Relaxed structures: amorphous SiO2/HfO2 with an oxide layer of 50% Al and 50% Tb

Each slab has the added oxide between SiO2 below and HfO2 above. Learned potentials melted, quenched and relaxed it. DFT then relaxed only its middle, for up to 12 steps.

A slab (Al4Hf24O108Si24Tb4), relaxed in r2SCAN:
164
Lattice="10.5 0 0 0 10.5 0 0 0 29" pbc="T T F"
O 4.651 5.591 5.346
O 7.371 4.934 5.374
O 1.428 1.684 5.621
O 9.384 2.866 5.616
O 2.756 3.813 5.582
O 6.246 7.569 5.56
O 9.777 0.232 5.885
Si 6.162 5.963 5.863
O 4.251 1.66 6.048
Si 10.389 1.69 6.189
O 6.855 2.518 6.226
Si 8.045 3.649 6.202
Si 3.29 5.213 6.165
O 2.093 6.323 6.177
O 6.211 10.37 6.186
Si 2.782 2.344 6.27
O 8.3 8.687 6.334
O 0.492 8.458 6.524
Si 6.706 8.83 6.506
Si 5.757 1.38 6.661
Si 9.676 9.382 6.769
Si 1.117 7.121 7.215
O 6.214 5.723 7.468
O 8.59 4.231 7.642
O 3.717 4.89 7.695
O 10.267 6.33 7.701
O 10.495 1.789 7.821
O 2.528 2.356 7.888
O 6.161 8.542 8.003
O 5.701 1.542 8.274
O 9.468 9.701 8.34
O 0.676 4.146 8.506
Si 9.78 4.975 8.467
Si 5.046 5.304 8.5
O 2.06 7.514 8.486
Si 1.121 2.605 8.662
O 5.66 4.012 9.327
Si 6.213 2.497 9.524
O 4.358 6.172 9.617
Si 6.399 8.787 9.669
O 9.042 5.524 9.769
Si 9.433 9.305 9.876
O 7.972 8.608 10.037
O 7.749 2.588 10.116
Si 1.541 7.458 10.076
O 1.246 2.096 10.153
O 5.77 10.207 10.196
O 0.289 8.493 10.276
O 9.442 0.174 10.72
O 0.932 6.052 10.68
O 5.658 7.849 10.76
O 3.234 0.459 10.938
O 5.367 2.034 10.865
O 2.881 7.826 10.928
Si 4.303 7 11
Si 9.911 5.582 11.146
Si 4.831 0.506 11.258
Si 2.16 1.63 11.41
O 9.818 3.964 11.521
Si 8.382 3.156 11.563
O 2.979 2.823 12.061
Si 9.835 0.602 12.22
Tb 4.892 3.92 12.19
O 4.42 6.013 12.233
O 9.195 6.487 12.213
O 0.98 0.879 12.317
O 7.283 4.086 12.275
O 8.81 1.866 12.547
O 5.05 0.285 12.845
O 9.696 9.93 13.294
Tb 7.901 5.882 13.78
Hf 1.062 9.447 14.049
O 1.891 7.717 14.077
O 5.446 3.803 14.219
Al 4.312 0.173 14.425
O 2.553 0.326 14.486
O 6.849 7.624 14.538
O 9.954 6.171 14.861
O 0.086 1.874 15.084
O 2.621 3.252 15.062
Tb 1.982 5.92 15.272
Tb 8.59 1.669 15.43
Al 1.771 1.755 15.384
Si 6.454 8.781 15.547
O 4.87 9.335 15.476
Hf 4.449 3.357 15.748
O 8.268 4.337 15.679
O 7.454 10.114 15.683
O 4.531 1.318 15.773
O 0.466 9.625 15.802
Si 9.623 5.202 16.078
O 3.87 5.24 16.254
O 0.54 4.568 16.536
O 6.55 8.308 17.131
O 2.141 1.259 17.174
O 7.756 2.544 17.418
Hf 4.015 10.406 17.412
O 9.38 0.732 17.476
O 9.06 5.84 17.5
O 1.994 6.457 17.527
O 9.375 8.631 17.563
O 2.418 9.21 17.593
O 5.856 5.876 17.703
Hf 0.493 9.885 17.733
O 5.282 3.496 17.799
Hf 7.766 9.879 17.842
O 5.939 0.356 17.869
Hf 7.379 4.62 17.888
Al 4.201 5.072 17.994
Al 1.151 4.896 18.211
O 2.743 4.023 18.46
O 0.339 3.331 18.814
O 4.384 8.727 18.853
Hf 6.069 2.008 18.989
Hf 2.109 2.183 19.007
Hf 9.215 2.151 19.009
Hf 5.957 7.447 18.987
Hf 2.497 7.689 18.994
Hf 9.386 7.284 19.053
O 3.978 1.191 19.212
O 0.639 8.505 19.293
O 0.58 0.825 19.447
O 4.067 6.157 19.441
O 7.631 8.562 19.403
O 7.712 0.753 19.529
O 0.499 5.926 19.516
O 7.635 6.022 19.5
O 7.577 3.425 19.559
O 2.342 1.964 21.142
O 5.837 1.962 21.136
O 9.346 1.965 21.134
O 2.343 7.212 21.138
O 5.84 7.213 21.138
O 9.344 7.216 21.135
O 2.341 4.69 21.331
O 5.838 4.691 21.327
O 9.34 4.693 21.328
O 2.343 9.939 21.329
O 5.839 9.941 21.334
O 9.343 9.945 21.33
Hf 0.594 0.561 21.622
Hf 4.09 0.559 21.627
Hf 7.591 0.558 21.621
Hf 0.59 5.81 21.621
Hf 4.089 5.811 21.623
Hf 7.589 5.81 21.621
Hf 2.34 3.226 22.723
Hf 5.839 3.225 22.717
Hf 9.34 3.224 22.716
Hf 2.341 8.475 22.721
Hf 5.84 8.474 22.722
Hf 9.342 8.477 22.718
O 0.591 1.935 23.093
O 4.092 1.936 23.096
O 7.591 1.935 23.087
O 0.588 4.376 23.147
O 4.09 4.377 23.149
O 7.587 4.375 23.143
O 0.591 7.187 23.09
O 4.09 7.185 23.093
O 7.592 7.186 23.09
O 0.591 9.628 23.147
O 7.591 9.626 23.146
O 4.089 9.626 23.154

A slab (Al4Hf24O108Si24Tb4), relaxed in r2SCAN:
164
Lattice="10.5 0 0 0 10.5 0 0 0 29" pbc="T T F"
O 0.847 8.879 5.152
O 0.932 1.259 5.367
O 0.265 6.257 5.479
O 2.784 7.264 5.494
Si 1.23 7.497 5.922
Si 0.783 10.255 6.003
O 1.045 3.868 6.072
O 8.918 4.305 6.141
O 5.348 8.243 6.104
O 4.71 5.647 6.232
Si 10.377 4.962 6.385
Si 4.135 7.156 6.351
Si 1.398 2.364 6.496
O 9.794 10.191 6.599
O 8.168 1.87 6.722
O 2.973 2.084 6.798
O 4.761 0.127 6.888
O 6.418 3.913 6.919
O 2.071 10.156 7.021
Si 7.937 3.423 7.096
O 7.31 9.97 7.104
Si 5.804 9.42 7.172
Si 8.584 0.428 7.346
Si 3.33 0.616 7.427
Si 5.347 4.935 7.547
O 1.03 7.616 7.551
O 0.608 2.029 7.877
O 10.328 5.417 7.948
O 3.703 7.353 7.91
O 4.253 4.157 8.456
O 5.888 6.121 8.569
O 8.192 3.64 8.669
Si 0.256 6.779 8.716
O 5.713 8.797 8.676
O 9.165 0.664 8.868
O 3.46 0.611 9.035
Si 4.938 7.411 8.966
Si 10.469 1.508 9.288
O 1.553 5.991 9.439
O 10.114 7.633 9.937
Si 7.281 3.217 10.025
Si 4.181 3.979 10.023
O 1.172 0.821 10.115
O 6.973 1.613 10.061
Si 2.721 1.228 10.3
O 3.129 2.799 10.279
O 9.86 2.494 10.406
O 5.786 3.863 10.433
O 4.647 7.592 10.521
O 3.698 5.258 10.874
Si 2.119 5.781 10.917
O 6.456 9.723 11.41
Si 6.79 0.758 11.478
O 7.965 3.63 11.487
Si 0.181 7.631 11.527
O 1.779 7.217 11.606
O 1.434 4.606 11.748
O 3.195 0.756 11.759
Si 9.14 2.492 11.86
Al 5.554 8.228 11.874
O 8.223 1.153 12.29
O 5.64 1.637 12.275
O 0.132 9.058 12.308
O 9.858 6.563 12.375
O 6.399 6.753 12.546
Si 4.108 1.58 12.844
Tb 5.819 4.512 12.926
O 10.212 2.789 12.964
O 3.656 3.13 13.094
O 4.68 8.71 13.326
Hf 1.445 3.61 13.443
Si 0.573 9.19 13.885
O 2.168 9.266 14.045
Al 10.122 6.274 14.07
O 7.721 9.032 14.097
O 4.003 0.688 14.171
Si 3.74 9.543 14.323
O 10.396 0.049 14.441
Hf 7.076 7.214 14.424
O 6.498 3.271 14.481
O 0.756 5.025 14.586
O 8.499 5.799 14.579
O 0.028 7.897 14.775
Hf 8.122 0.33 14.881
O 5.472 5.866 14.861
O 1.541 2.343 15.02
O 9.098 2.123 15.396
Al 0.187 1.361 15.615
O 6.336 0.6 15.762
O 3.088 6.417 15.889
O 4.089 9.289 15.866
Hf 5.633 2.565 16.128
Si 4.478 5.618 16.124
O 4.082 4.002 16.222
Tb 8.601 4.123 16.284
O 7.484 7.391 16.446
O 8.855 10.13 16.494
Al 5.201 10.213 16.826
Tb 1.918 3.417 16.95
Hf 9.326 8.307 17.02
O 6.916 3.283 17.246
O 10.353 6.414 17.206
O 0.662 1.4 17.291
Hf 1.819 6.997 17.284
O 4.576 1.272 17.53
O 5.16 6 17.554
O 0.782 8.811 17.623
O 10.264 3.767 17.724
O 5.669 8.989 17.998
O 2.057 5.287 18.253
Hf 6.865 7.096 18.374
O 8.113 5.518 18.61
O 8.457 8.231 18.718
O 2.906 7.734 18.895
O 2.279 2.533 19.006
Hf 10.015 5.437 19.144
Hf 0.346 2.033 19.155
Hf 4.091 1.738 19.538
Tb 3.94 5.436 19.477
O 2.87 10.268 19.523
Hf 1.227 9.036 19.555
Hf 4.458 8.993 19.601
O 4.914 3.524 19.856
O 0.22 0.201 19.992
O 0.413 7.147 19.97
O 5.454 7.155 19.988
O 5.361 0.236 20.086
O 0.091 3.771 20.127
O 4.098 1.927 21.696
O 9.345 1.925 21.692
O 4.093 5.419 21.698
O 9.342 5.419 21.7
O 4.096 8.918 21.699
O 9.344 8.916 21.698
O 1.37 1.922 21.893
O 6.622 1.92 21.888
O 1.368 5.421 21.901
O 6.619 5.419 21.895
O 1.37 8.918 21.896
O 6.62 8.919 21.893
Hf 0.258 0.17 22.18
Hf 5.508 0.17 22.182
Hf 0.255 3.67 22.185
Hf 5.504 3.669 22.181
Hf 0.255 7.17 22.188
Hf 5.505 7.168 22.182
Hf 2.842 1.921 23.28
Hf 8.092 1.921 23.277
Hf 2.841 5.419 23.285
Hf 8.09 5.418 23.283
Hf 2.841 8.918 23.283
Hf 8.09 8.918 23.281
O 9.384 0.172 23.647
O 1.695 0.171 23.706
O 4.136 0.172 23.652
O 6.945 0.172 23.706
O 1.693 3.668 23.712
O 4.133 3.669 23.654
O 6.943 3.668 23.706
O 9.384 3.669 23.657
O 1.692 7.172 23.716
O 4.133 7.169 23.653
O 6.942 7.17 23.709
O 9.383 7.17 23.658
